Relaxed structures from a DFT study of one Fe atom on free-standing monolayer 1H-MoSe2 with two neighbouring empty Se columns

They can include metastable forms and reference structures, such as a clean host or a free molecule. Learned potentials proposed many of the starting structures, and made any amorphous part.

A slab (FeMo27Se50), relaxed in r2SCAN+rVV10:
78
Lattice="14.8664 8.5831 0 -14.8664 8.5831 0 0 0 17" pbc="T T F"
Se 0.807 0.576 6.693
Se -5.752 4.327 6.745
Se -2.415 4.348 6.695
Se 4.153 4.338 6.67
Se 7.481 4.333 6.748
Se -10.9 7.229 6.694
Se -4.119 7.191 6.735
Se -0.787 7.159 6.736
Se 5.854 7.201 6.74
Se -9.09 10.041 6.682
Se -2.431 10.036 6.733
Se 0.876 10.016 6.737
Se 4.167 10.029 6.737
Se -5.749 10.053 6.733
Se 7.515 10.061 6.743
Se -4.042 12.929 6.745
Se -0.767 12.913 6.674
Se 2.501 12.914 6.691
Se 5.777 12.921 6.75
Se -2.208 15.812 6.746
Se 0.802 4.092 6.772
Se 2.508 7.114 6.754
Se -7.485 7.213 6.768
Se 9.23 7.222 6.765
Se 10.956 10.073 6.765
Mo 0.857 13.841 8.339
Mo 0.098 2.327 8.419
Mo 4.296 2.525 8.376
Mo -2.237 2.575 8.404
Mo 2.53 5.17 8.391
Mo -7.43 5.278 8.393
Mo -4.113 5.295 8.396
Mo -0.793 5.259 8.403
Mo 5.806 5.29 8.386
Mo -12.674 7.796 8.355
Mo -2.445 8.129 8.393
Mo 0.858 8.107 8.392
Mo 4.174 8.121 8.394
Mo -9.205 8.196 8.387
Mo -5.772 8.155 8.392
Mo 7.525 8.156 8.395
Mo 10.946 8.161 8.405
Mo -7.422 10.973 8.385
Mo -4.078 11.004 8.388
Mo -0.769 10.995 8.383
Mo 2.513 10.994 8.39
Mo 5.817 10.996 8.394
Mo 9.178 11.009 8.398
Mo -5.698 13.873 8.391
Mo -2.342 13.881 8.392
Mo 4.086 13.9 8.386
Mo -0.391 16.32 8.439
Se 0.812 4.118 10.041
Se -5.755 4.331 10.047
Se 7.477 4.33 10.026
Se 2.509 7.113 10.029
Se -7.488 7.216 10.013
Se 5.853 7.193 10.043
Se 9.219 7.215 10.028
Se -2.429 10.043 10.043
Se 0.87 10.015 10.037
Se 4.167 10.029 10.049
Se -5.752 10.057 10.044
Se 7.511 10.06 10.049
Se 10.949 10.077 10.04
Se -4.045 12.923 10.035
Se 5.775 12.923 10.033
Se 4.154 4.33 10.096
Se -2.419 4.353 10.106
Se -10.925 7.242 10.08
Se -4.12 7.196 10.052
Se -0.787 7.168 10.055
Se -9.098 10.049 10.082
Se -0.736 12.93 10.064
Se 2.48 12.947 10.084
Se -2.243 15.802 10.084
Se 0.865 0.575 10.185
Fe 1.15 15.279 10.33

A slab (FeMo27Se50), relaxed in r2SCAN+rVV10:
78
Lattice="14.8664 8.5831 0 -14.8664 8.5831 0 0 0 17" pbc="T T F"
Se 0.817 0.519 6.541
Se 0.82 4.121 6.631
Se -5.769 4.329 6.624
Se 4.167 4.345 6.551
Se 7.481 4.328 6.621
Se -2.426 4.374 6.572
Se 2.519 7.113 6.634
Se -7.505 7.208 6.644
Se -4.129 7.19 6.612
Se -0.782 7.163 6.612
Se 5.857 7.206 6.613
Se 9.222 7.212 6.627
Se -10.967 7.253 6.603
Se -9.091 10.035 6.554
Se -5.753 10.045 6.603
Se -2.427 10.032 6.604
Se 0.882 10.01 6.612
Se 4.171 10.037 6.612
Se 7.514 10.069 6.622
Se 10.935 10.068 6.618
Se -4.042 12.908 6.607
Se -0.72 12.917 6.581
Se 2.461 12.94 6.596
Se 5.755 12.929 6.628
Se -2.238 15.779 6.57
Mo 0.129 2.298 8.22
Mo -0.417 16.258 8.24
Mo 4.321 2.538 8.259
Mo -2.308 2.57 8.259
Mo 2.546 5.168 8.268
Mo -7.448 5.278 8.273
Mo -4.13 5.295 8.272
Mo -0.793 5.259 8.273
Mo 5.812 5.298 8.264
Mo -12.753 7.723 8.276
Mo -2.446 8.126 8.267
Mo 0.865 8.106 8.269
Mo 4.182 8.128 8.27
Mo 10.947 8.149 8.256
Mo -9.216 8.2 8.266
Mo -5.784 8.152 8.265
Mo 7.529 8.156 8.266
Mo -7.419 10.967 8.258
Mo -4.078 10.993 8.259
Mo -0.763 10.98 8.262
Mo 2.512 10.99 8.269
Mo 5.815 11.002 8.273
Mo 9.181 11.009 8.276
Mo -5.692 13.864 8.256
Mo -2.345 13.857 8.254
Mo 0.853 13.922 8.259
Mo 4.065 13.9 8.274
Se 0.806 4.096 9.923
Se -5.775 4.331 9.924
Se 7.487 4.327 9.896
Se 2.519 7.116 9.904
Se -7.504 7.216 9.89
Se -4.132 7.204 9.924
Se -0.782 7.173 9.924
Se 5.861 7.201 9.919
Se 9.228 7.206 9.89
Se -10.949 7.261 9.945
Se -2.43 10.039 9.92
Se 0.876 10.014 9.921
Se 4.167 10.037 9.929
Se 10.952 10.045 9.922
Se -5.754 10.053 9.917
Se 7.511 10.06 9.921
Se -4.04 12.911 9.905
Se -0.723 12.922 9.934
Se 2.452 12.942 9.94
Se 5.754 12.928 9.918
Se -2.236 15.78 9.923
Se 0.729 0.508 10.027
Se 4.176 4.34 9.979
Se -2.428 4.391 10.001
Se -9.087 10.042 9.966
Fe -0.959 2.312 10.459

A slab (FeMo27Se50), relaxed in r2SCAN+rVV10:
78
Lattice="14.8664 8.5831 0 -14.8664 8.5831 0 0 0 17" pbc="T T F"
Se 4.147 4.328 6.743
Se -9.079 10.025 6.734
Se 0.85 0.559 6.803
Se 0.777 4.085 6.829
Se -5.76 4.321 6.827
Se 7.489 4.335 6.813
Se -2.421 4.367 6.758
Se 2.507 7.098 6.83
Se -10.946 7.224 6.79
Se -7.497 7.201 6.828
Se -4.122 7.202 6.794
Se -0.786 7.153 6.814
Se 5.86 7.198 6.811
Se 9.238 7.231 6.847
Se -2.416 10.044 6.796
Se 0.88 10.007 6.809
Se 4.175 10.02 6.809
Se -5.744 10.055 6.788
Se 7.52 10.064 6.832
Se -4.016 12.932 6.813
Se -0.688 12.935 6.795
Se 2.488 12.92 6.795
Se 5.775 12.908 6.82
Se -2.222 15.815 6.811
Se 10.926 10.088 6.869
Mo 4.327 2.508 8.441
Mo -5.781 8.157 8.447
Mo -7.415 10.97 8.442
Mo -4.07 11 8.448
Mo 0.139 2.344 8.526
Mo -2.362 2.621 8.53
Mo 2.51 5.145 8.463
Mo -0.811 5.247 8.485
Mo -7.44 5.275 8.465
Mo -4.118 5.313 8.463
Mo 5.804 5.285 8.453
Mo -12.738 7.669 8.471
Mo -2.45 8.136 8.456
Mo 0.861 8.102 8.464
Mo 4.179 8.109 8.464
Mo -9.203 8.194 8.451
Mo 7.526 8.151 8.476
Mo 10.927 8.168 8.51
Mo -0.757 10.987 8.464
Mo 2.52 10.972 8.466
Mo 5.817 10.989 8.475
Mo 9.168 11.013 8.499
Mo -5.687 13.873 8.46
Mo -2.312 13.874 8.463
Mo 0.91 13.904 8.476
Mo 4.099 13.876 8.471
Mo -0.402 16.317 8.476
Fe 13.438 9.392 9.993
Se 0.804 4.13 10.131
Se 7.483 4.321 10.087
Se -5.769 4.355 10.124
Se 2.509 7.099 10.096
Se -10.918 7.231 10.133
Se -7.494 7.218 10.077
Se -4.133 7.22 10.113
Se -0.792 7.177 10.122
Se 5.849 7.18 10.117
Se 9.203 7.198 10.116
Se -2.428 10.045 10.112
Se 0.878 10.006 10.119
Se 4.168 10.014 10.127
Se -5.751 10.056 10.1
Se 7.496 10.053 10.136
Se -4.029 12.908 10.096
Se -0.695 12.916 10.144
Se 2.489 12.912 10.141
Se 5.777 12.915 10.12
Se 4.154 4.314 10.158
Se -2.465 4.419 10.199
Se -9.08 10.034 10.153
Se 10.906 10.073 10.215
Se -2.299 15.722 10.214
Se 0.986 0.597 10.266

A slab (FeMo27Se50), relaxed in r2SCAN+rVV10:
78
Lattice="14.8664 8.5831 0 -14.8664 8.5831 0 0 0 17" pbc="T T F"
Se 0.797 0.525 6.726
Se 4.153 4.332 6.732
Se 0.819 4.102 6.824
Se -5.754 4.331 6.802
Se -2.411 4.345 6.754
Se 2.512 7.122 6.803
Se -10.902 7.225 6.756
Se -7.494 7.22 6.841
Se -4.127 7.2 6.804
Se -0.791 7.163 6.794
Se 5.869 7.197 6.789
Se 9.247 7.21 6.819
Se -9.099 10.048 6.788
Se -2.435 10.042 6.804
Se 0.87 10.013 6.794
Se 4.173 10.029 6.78
Se -5.76 10.064 6.823
Se 7.529 10.055 6.788
Se 10.971 10.067 6.818
Se -7.366 12.907 6.825
Se -4.029 12.919 6.818
Se -0.732 12.927 6.778
Se 2.441 12.932 6.776
Se 5.77 12.916 6.798
Se -2.2 15.795 6.797
Mo 2.536 5.186 8.446
Mo 5.828 5.294 8.444
Mo -12.691 7.756 8.411
Mo 0.862 8.106 8.446
Mo 4.184 8.121 8.439
Mo 7.539 8.153 8.444
Mo 2.514 10.982 8.444
Mo 5.826 10.985 8.437
Mo 9.187 11.006 8.448
Mo 4.066 13.879 8.434
Mo 0.117 2.307 8.465
Mo 4.275 2.524 8.472
Mo -2.217 2.563 8.457
Mo -7.438 5.28 8.453
Mo -4.114 5.295 8.454
Mo -0.786 5.258 8.453
Mo -2.446 8.131 8.458
Mo -9.197 8.178 8.488
Mo -5.782 8.156 8.47
Mo 10.958 8.155 8.457
Mo -7.427 10.987 8.479
Mo -4.076 11.005 8.471
Mo -0.765 10.985 8.455
Mo -5.68 13.873 8.463
Mo -2.335 13.871 8.468
Mo 0.841 13.912 8.454
Mo -0.358 16.27 8.464
Fe -11.687 9.462 9.875
Se 0.823 4.125 10.083
Se -5.756 4.324 10.099
Se 4.165 4.356 10.149
Se 7.491 4.353 10.099
Se 2.518 7.128 10.082
Se -7.477 7.196 10.1
Se -4.116 7.191 10.118
Se -0.782 7.164 10.11
Se 5.865 7.203 10.094
Se 9.236 7.224 10.087
Se -2.422 10.038 10.119
Se 0.88 10.009 10.101
Se 4.177 10.027 10.096
Se -5.751 10.058 10.127
Se 7.521 10.056 10.095
Se 10.962 10.073 10.091
Se -4.03 12.925 10.117
Se -0.718 12.919 10.136
Se 2.455 12.919 10.115
Se 5.763 12.903 10.08
Se -2.216 15.806 10.128
Se -2.412 4.348 10.153
Se -10.869 7.15 10.177
Se -9.122 10.044 10.226
Se 0.769 0.578 10.274

A slab (FeMo27Se50), relaxed in r2SCAN+rVV10:
78
Lattice="14.8664 8.5831 0 -14.8664 8.5831 0 0 0 17" pbc="T T F"
Se 0.809 0.58 6.77
Se -5.778 4.337 6.849
Se 4.206 4.327 6.784
Se -2.48 4.402 6.78
Se -10.914 7.228 6.806
Se -4.125 7.219 6.836
Se -0.787 7.161 6.839
Se 5.874 7.199 6.842
Se -9.015 10.036 6.789
Se -2.401 10.044 6.839
Se 0.89 9.989 6.846
Se 4.17 10.004 6.841
Se -5.702 10.063 6.836
Se 7.502 10.057 6.842
Se 10.894 10.067 6.835
Se -0.697 12.925 6.826
Se 2.473 12.915 6.826
Se -2.193 15.816 6.83
Se 0.741 4.053 6.875
Se 2.512 7.051 6.877
Se -7.484 7.21 6.876
Se 9.249 7.223 6.868
Se -7.335 12.926 6.863
Se -4 12.932 6.851
Se 5.762 12.908 6.853
Fe 2.279 1.752 8.501
Mo -0.158 2.312 8.5
Mo -2.421 2.626 8.5
Mo 2.525 5.08 8.499
Mo -7.449 5.277 8.499
Mo -4.146 5.331 8.499
Mo -0.83 5.26 8.5
Mo 5.853 5.305 8.499
Mo -12.661 7.714 8.5
Mo -2.44 8.136 8.499
Mo 0.866 8.079 8.499
Mo 4.185 8.092 8.499
Mo -9.19 8.185 8.499
Mo -5.767 8.169 8.499
Mo 7.538 8.158 8.499
Mo 10.963 8.174 8.499
Mo -7.34 10.988 8.499
Mo -4.039 11.009 8.499
Mo -0.742 10.979 8.499
Mo 2.523 10.966 8.499
Mo 5.812 10.981 8.499
Mo 9.152 11.008 8.499
Mo -10.451 11.12 8.499
Mo -5.654 13.882 8.499
Mo -2.31 13.885 8.499
Mo 0.893 13.901 8.5
Mo 4.078 13.878 8.499
Mo -0.356 16.286 8.5
Se 0.742 4.053 10.124
Se 2.513 7.051 10.122
Se -7.484 7.21 10.123
Se 9.249 7.223 10.13
Se -7.335 12.926 10.136
Se -4 12.932 10.148
Se 5.762 12.908 10.146
Se 0.808 0.58 10.23
Se -5.778 4.337 10.15
Se 4.206 4.328 10.215
Se -2.48 4.402 10.219
Se -10.914 7.228 10.193
Se -4.125 7.219 10.163
Se -0.787 7.161 10.16
Se 5.874 7.199 10.157
Se -9.014 10.036 10.21
Se -2.401 10.044 10.16
Se 0.89 9.989 10.153
Se 4.17 10.003 10.158
Se -5.702 10.064 10.163
Se 7.502 10.056 10.157
Se 10.894 10.067 10.164
Se -0.697 12.925 10.173
Se 2.473 12.915 10.173
Se -2.194 15.816 10.169

A slab (FeMo27Se50, net moment 2 μB), relaxed in r2SCAN+rVV10:
78
Lattice="14.8664 8.5831 0 -14.8664 8.5831 0 0 0 17" pbc="T T F"
Se -2.426 4.326 6.732
Se -9.015 10.034 6.73
Se -0.818 12.893 6.72
Se 0.885 0.517 6.805
Se 0.771 4.107 6.784
Se 4.102 4.174 6.785
Se -5.769 4.304 6.784
Se 7.485 4.346 6.772
Se 2.513 7.081 6.803
Se -7.42 7.182 6.778
Se -4.102 7.17 6.759
Se -0.777 7.158 6.767
Se 5.83 7.161 6.787
Se 9.228 7.228 6.801
Se -10.863 7.381 6.849
Se -5.723 10.047 6.757
Se -2.435 10.02 6.76
Se 0.891 10.024 6.794
Se 4.14 10.047 6.808
Se 7.483 10.058 6.792
Se 10.965 10.058 6.8
Se -4.062 12.925 6.783
Se 2.421 13.013 6.837
Se 5.717 12.961 6.828
Se -2.165 15.788 6.797
Mo -2.223 2.557 8.439
Mo 2.47 5.122 8.436
Mo 5.801 5.228 8.424
Mo -7.428 5.28 8.44
Mo -4.12 5.276 8.427
Mo -0.808 5.252 8.433
Mo 9.152 5.296 8.428
Mo -5.741 8.14 8.422
Mo -2.443 8.113 8.42
Mo 0.869 8.093 8.434
Mo 4.165 8.099 8.442
Mo 7.506 8.14 8.434
Mo -9.044 8.183 8.441
Mo 10.957 8.154 8.438
Mo -10.641 10.787 8.434
Mo -7.355 11.017 8.421
Mo -4.076 10.991 8.423
Mo -0.791 10.954 8.429
Mo 9.174 10.988 8.435
Mo 0.145 2.325 8.461
Mo -12.062 8.887 8.498
Mo 2.492 11.022 8.467
Mo 5.798 11.01 8.452
Mo -2.38 13.846 8.451
Mo 0.656 13.829 8.484
Mo 4.063 13.963 8.493
Mo -0.353 16.179 8.521
Fe 1.77 15.573 9.866
Se 0.777 4.143 10.095
Se 4.104 4.167 10.078
Se -5.756 4.306 10.082
Se -2.431 4.338 10.133
Se 7.482 4.341 10.077
Se 2.51 7.079 10.069
Se 5.835 7.147 10.08
Se -7.387 7.188 10.086
Se -4.099 7.175 10.084
Se -0.79 7.162 10.088
Se 9.219 7.221 10.064
Se -5.725 10.048 10.084
Se -2.444 10.01 10.084
Se 0.864 10.003 10.091
Se 4.154 10.027 10.101
Se 7.498 10.048 10.087
Se -9.002 10.054 10.133
Se 10.962 10.064 10.072
Se -4.081 12.908 10.084
Se 5.762 12.941 10.094
Se -2.236 15.778 10.118
Se -10.708 7.363 10.194
Se -0.837 12.831 10.159
Se 2.425 13.005 10.182
Se 0.787 0.615 10.28

A slab (FeMo27Se50), relaxed in r2SCAN+rVV10:
78
Lattice="14.8664 8.5831 0 -14.8664 8.5831 0 0 0 17" pbc="T T F"
Se 0.994 0.599 6.736
Se 4.161 4.326 6.835
Se -2.461 4.421 6.809
Se 10.91 10.074 6.791
Se -2.294 15.719 6.792
Se 0.809 4.128 6.876
Se 7.487 4.323 6.916
Se -5.765 4.356 6.882
Se 2.513 7.101 6.911
Se -10.915 7.231 6.872
Se -7.491 7.218 6.926
Se -4.13 7.221 6.892
Se -0.788 7.178 6.883
Se 5.854 7.185 6.889
Se 9.209 7.2 6.89
Se -9.081 10.037 6.853
Se -2.425 10.044 6.894
Se 0.881 10.007 6.888
Se 4.171 10.018 6.879
Se -5.749 10.056 6.903
Se 7.5 10.055 6.87
Se -4.026 12.907 6.909
Se -0.693 12.915 6.863
Se 2.49 12.913 6.864
Se 5.779 12.917 6.887
Fe 13.445 9.39 7.017
Mo 0.137 2.34 8.475
Mo -2.359 2.622 8.476
Mo 2.521 5.142 8.541
Mo -0.804 5.248 8.521
Mo -7.438 5.277 8.54
Mo -4.115 5.316 8.543
Mo -12.736 7.674 8.535
Mo 0.863 8.104 8.542
Mo 4.184 8.113 8.541
Mo 7.532 8.153 8.53
Mo 10.934 8.168 8.496
Mo -0.754 10.987 8.544
Mo 2.523 10.974 8.542
Mo 5.821 10.991 8.532
Mo 9.172 11.014 8.507
Mo -5.683 13.874 8.545
Mo -2.311 13.871 8.544
Mo 0.912 13.904 8.531
Mo 4.1 13.877 8.536
Mo -0.4 16.31 8.53
Mo 4.318 2.53 8.554
Mo 5.807 5.288 8.55
Mo -2.446 8.136 8.55
Mo -9.201 8.191 8.552
Mo -5.779 8.159 8.558
Mo -7.413 10.971 8.56
Mo -4.069 11 8.557
Se 10.93 10.088 10.137
Se 0.85 0.56 10.203
Se 0.78 4.081 10.172
Se -5.757 4.323 10.178
Se 7.491 4.335 10.189
Se -2.417 4.368 10.247
Se 2.512 7.098 10.173
Se -10.939 7.227 10.215
Se -7.494 7.203 10.177
Se -4.12 7.204 10.212
Se -0.782 7.153 10.192
Se 5.865 7.199 10.193
Se 9.244 7.231 10.159
Se -2.415 10.044 10.21
Se 0.883 10.007 10.198
Se 4.179 10.022 10.198
Se -5.745 10.056 10.216
Se 7.524 10.065 10.174
Se -4.016 12.93 10.194
Se -0.686 12.933 10.211
Se 2.49 12.922 10.213
Se 5.778 12.91 10.186
Se -2.219 15.812 10.196
Se 4.152 4.333 10.264
Se -9.087 10.031 10.259
